Relaxed structures: I4/m Ti5Te4(100) on P2/c MgWO4(110)

2 cells of Ti5Te4(100) on 2 of MgWO4(110), with [001] along [1-10]; the film is strained by −2.0% and −3.4% in the plane and +3.0% along its normal. The learned potential PET-MAD placed the film on the substrate, for up to three pairs of terminations. DFT then relaxed up to 6 Å on each side of the interface, with the rest of the substrate held and the rest of the film rigid, and the same atoms of each slab alone.

The interface (24 Mg, 96 O, 24 Te, 30 Ti and 24 W atoms), relaxed in r2SCAN+rVV10:
198
Lattice="-0.0356 7.3233 0 -9.8153 0 0 0 0 53.76" pbc="T T F"
O -6.195 5.766 7.283
O -1.287 5.766 7.283
O -5.675 1.623 7.371
O -0.767 1.623 7.371
Mg -5.922 3.64 7.942
Mg -1.015 3.64 7.942
W -6.194 0.046 8.091
W -1.287 0.046 8.091
O -7.866 0.399 8.481
O -2.958 0.399 8.481
O -9.114 4.314 8.582
O -4.206 4.314 8.582
O -6.899 3.335 9.685
O -1.992 3.335 9.685
O -5.393 7.082 9.653
O -0.485 7.082 9.653
W -8.479 4.274 10.227
W -3.571 4.274 10.227
Mg -8.534 0.541 10.351
Mg -3.627 0.541 10.351
O -9.391 2.377 10.519
O -4.483 2.377 10.519
O -7.771 5.898 10.487
O -2.863 5.898 10.487
O -5.141 4.605 11.269
O -0.233 4.605 11.269
O -6.806 1.111 11.354
O -1.898 1.111 11.354
Mg -6.077 6.408 11.517
Mg -1.169 6.408 11.517
W -6.03 2.708 11.574
W -1.123 2.708 11.574
O -7.58 3.671 12.065
O -2.672 3.671 12.065
O -9.251 0.013 12.238
O -4.343 0.013 12.238
O -5.31 2.607 13.21
O -0.402 2.607 13.21
O -6.983 6.281 13.347
O -2.075 6.281 13.347
Mg -8.517 3.538 13.903
Mg -3.61 3.538 13.903
W -8.535 7.255 13.858
W -3.627 7.255 13.858
O -7.763 1.552 14.08
O -2.856 1.552 14.08
O -9.437 5.346 14.117
O -4.529 5.346 14.117
O -5.144 0.247 14.912
O -0.236 0.247 14.912
O -6.817 4.041 14.949
O -1.909 4.041 14.949
Mg -6.063 2.055 15.126
Mg -1.156 2.055 15.126
W -6.081 5.661 15.171
W -1.173 5.661 15.171
O -7.633 6.636 15.682
O -2.726 6.636 15.682
O -9.271 2.985 15.819
O -4.363 2.985 15.819
O -5.345 5.57 16.805
O -0.437 5.57 16.805
O -6.983 1.92 16.942
O -2.075 1.92 16.942
W -8.535 2.894 17.452
W -3.627 2.894 17.452
Mg -8.553 6.501 17.498
Mg -3.645 6.501 17.498
O -9.437 0.985 17.712
O -4.529 0.985 17.712
O -7.799 4.515 17.674
O -2.891 4.515 17.674
O -5.18 3.209 18.506
O -0.272 3.209 18.506
O -6.853 7.003 18.544
O -1.945 7.003 18.544
Mg -6.099 5.017 18.72
Mg -1.191 5.017 18.72
W -6.081 1.3 18.766
W -1.173 1.3 18.766
O -7.633 2.275 19.276
O -2.726 2.275 19.276
O -9.306 5.948 19.413
O -4.399 5.948 19.413
O -5.345 1.209 20.399
O -0.437 1.209 20.399
O -7.018 4.882 20.536
O -2.111 4.882 20.536
W -8.571 5.857 21.047
W -3.663 5.857 21.047
Mg -8.553 2.14 21.092
Mg -3.645 2.14 21.092
O -7.799 0.154 21.269
O -2.891 0.154 21.269
O -9.472 3.948 21.306
O -4.564 3.948 21.306
O -6.853 2.642 22.138
O -1.945 2.642 22.138
O -5.215 6.172 22.1
O -0.308 6.172 22.1
Mg -6.099 0.657 22.314
Mg -1.191 0.657 22.314
W -6.117 4.263 22.36
W -1.209 4.263 22.36
O -7.669 5.237 22.871
O -2.761 5.237 22.871
O -9.306 1.587 23.008
O -4.399 1.587 23.008
O -5.37 4.177 23.994
O -0.482 4.167 23.985
O -7.045 0.5 24.142
O -2.122 0.532 24.143
W -8.588 1.466 24.642
W -3.689 1.469 24.645
Mg -8.575 5.072 24.702
Mg -3.668 5.114 24.663
O -7.804 3.051 24.872
O -2.969 3.104 24.91
O -9.52 6.885 24.935
O -4.596 6.901 24.871
O -5.235 1.788 25.703
O -0.315 1.803 25.703
O -6.861 5.568 25.715
O -2.044 5.609 25.76
Mg -6.062 3.624 25.92
Mg -1.253 3.626 25.888
W -6.167 7.2 25.969
W -1.261 7.215 25.975
O -2.781 0.88 26.496
O -9.365 4.433 26.504
O -7.686 0.784 26.569
O -4.397 4.296 26.971
O -5.318 7.052 27.494
O -7.001 3.659 27.635
O -0.643 7.186 27.622
O -1.694 3.888 27.913
W -8.643 4.048 28.1
Mg -3.619 0.469 28.268
Mg -8.697 0.485 28.359
W -3.357 4.143 28.416
O -9.146 2.471 28.834
O -8.656 5.64 28.949
O -3.644 2.348 29.021
O -3.329 5.93 29.092
Te -6.006 0.495 30.285
Te -6.3 4.168 30.456
Ti -4.125 2.678 30.902
Ti -4.09 5.633 30.892
Te -2.559 0.515 32.135
Ti -7.011 2.184 32.183
Ti -7.053 6.131 32.172
Te -2.442 4.158 32.504
Ti -5.269 0.49 33.118
Ti -5.316 4.169 33.113
Te -8.241 4.149 33.713
Te -8.229 0.49 33.843
Ti -3.489 2.216 34.247
Ti -3.503 6.111 34.238
Ti -6.642 2.37 35.099
Ti -6.664 5.939 35.101
Te -1.031 2.31 35.5
Te -1.048 5.99 35.5
Te -4.707 4.161 35.893
Te -4.77 0.494 35.966
Ti -8.973 0.498 36.408
Ti -8.991 4.16 36.408
Ti -2.278 0.48 37.126
Ti -2.296 4.141 37.126
Te -7.423 2.333 37.771
Te -7.441 5.995 37.771
Ti -0.44 2.321 38.364
Ti -0.458 5.983 38.364
Te -3.271 2.309 38.958
Te -3.289 5.97 38.958
Ti -8.398 0.503 39.602
Ti -8.415 4.164 39.602
Ti -1.705 0.484 40.317
Ti -1.723 4.146 40.317
Te -5.91 0.49 40.74
Te -5.928 4.152 40.74
Te -9.681 2.325 41.199
Te -9.699 5.987 41.199
Ti -4.032 2.326 41.644
Ti -4.05 5.988 41.644
Ti -7.228 2.317 42.353
Ti -7.246 5.979 42.353
Te -2.433 0.5 43.012
Te -2.45 4.162 43.012
Ti -5.326 0.492 43.566
Ti -5.344 4.153 43.566
Te -8.193 0.481 44.239
Te -8.211 4.142 44.239
Ti -3.642 2.331 44.707
Ti -3.66 5.992 44.707
Ti -6.417 2.319 45.33
Ti -6.435 5.981 45.33
Te -4.688 0.494 46.512
Te -4.706 4.155 46.512

The strained slab of I4/m Ti5Te4(100) alone (24 Te and 30 Ti atoms), relaxed in r2SCAN+rVV10:
54
Lattice="-0.0356 7.3233 0 -9.8153 0 0 0 0 30.24" pbc="T T F"
Te -5.885 0.461 7.007
Te -6.138 4.124 7.057
Ti -4.287 2.42 8.147
Ti -4.3 5.841 8.148
Ti -7.042 2.175 8.836
Ti -7.067 6.065 8.835
Te -2.536 0.477 9.184
Te -2.489 4.137 9.289
Ti -5.345 0.462 9.925
Ti -5.383 4.128 9.919
Te -8.257 4.116 10.44
Te -8.246 0.455 10.535
Ti -3.458 2.263 11.111
Ti -3.476 6.004 11.109
Ti -6.678 2.326 11.849
Ti -6.696 5.919 11.848
Te -1.012 2.287 12.291
Te -1.029 5.955 12.291
Te -4.779 0.466 12.733
Te -4.758 4.128 12.708
Ti -8.972 0.47 13.173
Ti -8.99 4.131 13.173
Ti -2.277 0.451 13.891
Ti -2.295 4.113 13.891
Te -7.423 2.305 14.537
Te -7.441 5.966 14.537
Ti -0.439 2.292 15.129
Ti -0.457 5.954 15.129
Te -3.27 2.28 15.723
Te -3.288 5.942 15.723
Ti -8.397 0.474 16.367
Ti -8.415 4.136 16.367
Ti -1.705 0.456 17.083
Ti -1.722 4.117 17.083
Te -5.91 0.462 17.506
Te -5.928 4.124 17.506
Te -9.68 2.297 17.964
Te -9.698 5.958 17.964
Ti -4.032 2.298 18.409
Ti -4.05 5.959 18.409
Ti -7.228 2.288 19.119
Ti -7.245 5.95 19.119
Te -2.432 0.472 19.777
Te -2.45 4.134 19.777
Ti -5.325 0.463 20.331
Ti -5.343 4.125 20.331
Te -8.193 0.452 21.004
Te -8.21 4.114 21.004
Ti -3.642 2.302 21.473
Ti -3.659 5.964 21.473
Ti -6.416 2.29 22.095
Ti -6.434 5.952 22.095
Te -4.688 0.465 23.277
Te -4.705 4.127 23.277

The interface (24 Mg, 96 O, 24 Te, 30 Ti and 24 W atoms), relaxed in r2SCAN+rVV10:
198
Lattice="-0.0356 7.3233 0 -9.8153 0 0 0 0 53.76" pbc="T T F"
O -9.12 4.562 6.757
O -4.212 4.562 6.757
O -6.928 3.343 7.995
O -2.021 3.343 7.995
W -8.438 4.323 8.29
W -3.53 4.323 8.29
O -7.752 6.041 8.646
O -2.844 6.041 8.646
O -9.291 2.422 8.698
O -4.383 2.422 8.698
Mg -8.338 0.68 8.856
Mg -3.431 0.68 8.856
O -6.551 1.077 9.51
O -1.643 1.077 9.51
O -5.103 4.629 9.474
O -0.196 4.629 9.474
W -5.972 2.811 9.792
W -1.065 2.811 9.792
Mg -6.131 6.301 9.884
Mg -1.224 6.301 9.884
O -7.484 3.688 10.398
O -2.576 3.688 10.398
O -9.265 7.303 10.51
O -4.357 7.303 10.51
O -5.254 2.617 11.44
O -0.347 2.617 11.44
O -6.997 6.275 11.658
O -2.089 6.275 11.658
Mg -8.494 3.545 12.139
Mg -3.587 3.545 12.139
W -8.544 7.258 12.161
W -3.636 7.258 12.161
O -7.75 1.538 12.347
O -2.843 1.538 12.347
O -9.45 5.347 12.403
O -4.543 5.347 12.403
O -5.144 0.247 13.198
O -0.236 0.247 13.198
O -6.817 4.041 13.236
O -1.909 4.041 13.236
Mg -6.063 2.055 13.412
Mg -1.156 2.055 13.412
W -6.081 5.661 13.458
W -1.173 5.661 13.458
O -7.633 6.636 13.968
O -2.726 6.636 13.968
O -9.271 2.985 14.105
O -4.363 2.985 14.105
O -5.345 5.57 15.091
O -0.437 5.57 15.091
O -6.983 1.92 15.228
O -2.075 1.92 15.228
W -8.535 2.894 15.739
W -3.627 2.894 15.739
Mg -8.553 6.501 15.784
Mg -3.645 6.501 15.784
O -9.437 0.985 15.998
O -4.529 0.985 15.998
O -7.799 4.515 15.961
O -2.891 4.515 15.961
O -5.18 3.209 16.793
O -0.272 3.209 16.793
O -6.853 7.003 16.83
O -1.945 7.003 16.83
Mg -6.099 5.017 17.006
Mg -1.191 5.017 17.006
W -6.081 1.3 17.052
W -1.173 1.3 17.052
O -7.633 2.275 17.563
O -2.726 2.275 17.563
O -9.306 5.948 17.7
O -4.399 5.948 17.7
O -5.345 1.209 18.685
O -0.437 1.209 18.685
O -7.018 4.882 18.822
O -2.111 4.882 18.822
W -8.571 5.857 19.333
W -3.663 5.857 19.333
Mg -8.553 2.14 19.378
Mg -3.645 2.14 19.378
O -7.799 0.154 19.555
O -2.891 0.154 19.555
O -9.472 3.948 19.592
O -4.564 3.948 19.592
O -6.853 2.642 20.424
O -1.945 2.642 20.424
O -5.215 6.172 20.387
O -0.308 6.172 20.387
Mg -6.099 0.657 20.601
Mg -1.191 0.657 20.601
W -6.117 4.263 20.646
W -1.209 4.263 20.646
O -7.669 5.237 21.157
O -2.761 5.237 21.157
O -9.306 1.587 21.294
O -4.399 1.587 21.294
O -5.381 4.172 22.28
O -0.473 4.172 22.28
O -7.018 0.521 22.417
O -2.111 0.521 22.417
W -8.571 1.496 22.927
W -3.663 1.496 22.927
Mg -8.588 5.102 22.973
Mg -3.681 5.102 22.973
O -7.835 3.117 23.149
O -2.927 3.117 23.149
O -9.508 6.91 23.187
O -4.6 6.91 23.187
O -5.2 1.81 24.001
O -0.293 1.81 23.999
O -1.993 5.611 24.048
O -6.905 5.61 24.056
Mg -6.174 3.599 24.24
Mg -1.251 3.606 24.217
W -6.145 7.224 24.22
W -1.239 7.226 24.221
O -7.652 0.894 24.733
O -2.75 0.883 24.737
O -9.385 4.532 24.953
O -4.51 4.523 24.956
O -5.434 7.182 25.894
O -0.514 7.164 25.888
O -2.256 3.463 25.982
O -7.151 3.455 26.069
Mg -8.539 0.84 26.474
Mg -3.652 0.843 26.481
W -3.776 4.334 26.584
W -8.695 4.386 26.602
O -9.532 2.526 26.923
O -8.08 6.098 26.884
O -3.206 6.063 26.895
O -4.667 2.528 26.955
Mg -1.424 6.485 27.535
Mg -6.29 6.513 27.565
O -1.989 1.124 27.716
O -5.366 4.741 27.712
O -0.46 4.738 27.679
O -6.928 1.162 27.779
W -6.29 2.895 28.05
W -1.288 2.813 28.059
O -2.819 3.762 28.35
O -7.773 3.876 28.416
O -0.684 2.625 29.655
O -5.692 2.735 29.714
Te -3.358 0.843 30.768
Te -3.271 4.67 30.894
Ti -5.128 2.821 31.6
Ti -5.112 6.359 31.919
Ti -2.207 2.696 32.464
Ti -2.291 6.513 32.646
Te -6.779 0.95 32.922
Te -6.825 4.525 32.981
Ti -3.951 0.998 33.639
Ti -3.96 4.526 33.674
Te -1.082 4.585 34.192
Te -1.06 0.971 34.257
Ti -5.857 6.429 34.806
Ti -5.859 2.722 34.862
Ti -2.656 2.791 35.589
Ti -2.644 6.403 35.584
Te -8.304 2.764 36.023
Te -8.315 6.428 36.001
Te -4.525 0.916 36.455
Te -4.569 4.591 36.454
Ti -0.324 0.924 36.901
Ti -0.342 4.586 36.901
Ti -7.019 0.943 37.619
Ti -7.037 4.604 37.619
Te -1.892 2.751 38.265
Te -1.909 6.413 38.265
Ti -8.875 2.763 38.857
Ti -8.893 6.425 38.857
Te -6.044 2.775 39.451
Te -6.062 6.437 39.451
Ti -0.899 0.92 40.095
Ti -0.917 4.581 40.095
Ti -7.592 0.938 40.811
Ti -7.61 4.6 40.811
Te -3.387 0.932 41.234
Te -3.405 4.594 41.234
Te -9.449 2.759 41.692
Te -9.467 6.421 41.692
Ti -5.283 2.758 42.137
Ti -5.3 6.42 42.137
Ti -2.087 2.767 42.847
Ti -2.104 6.429 42.847
Te -6.865 0.922 43.506
Te -6.883 4.584 43.506
Ti -3.971 0.931 44.06
Ti -3.989 4.592 44.06
Te -1.104 0.942 44.732
Te -1.122 4.603 44.732
Ti -5.673 2.753 45.201
Ti -5.691 6.415 45.201
Ti -2.898 2.765 45.823
Ti -2.916 6.427 45.823
Te -4.609 0.929 47.005
Te -4.627 4.59 47.005
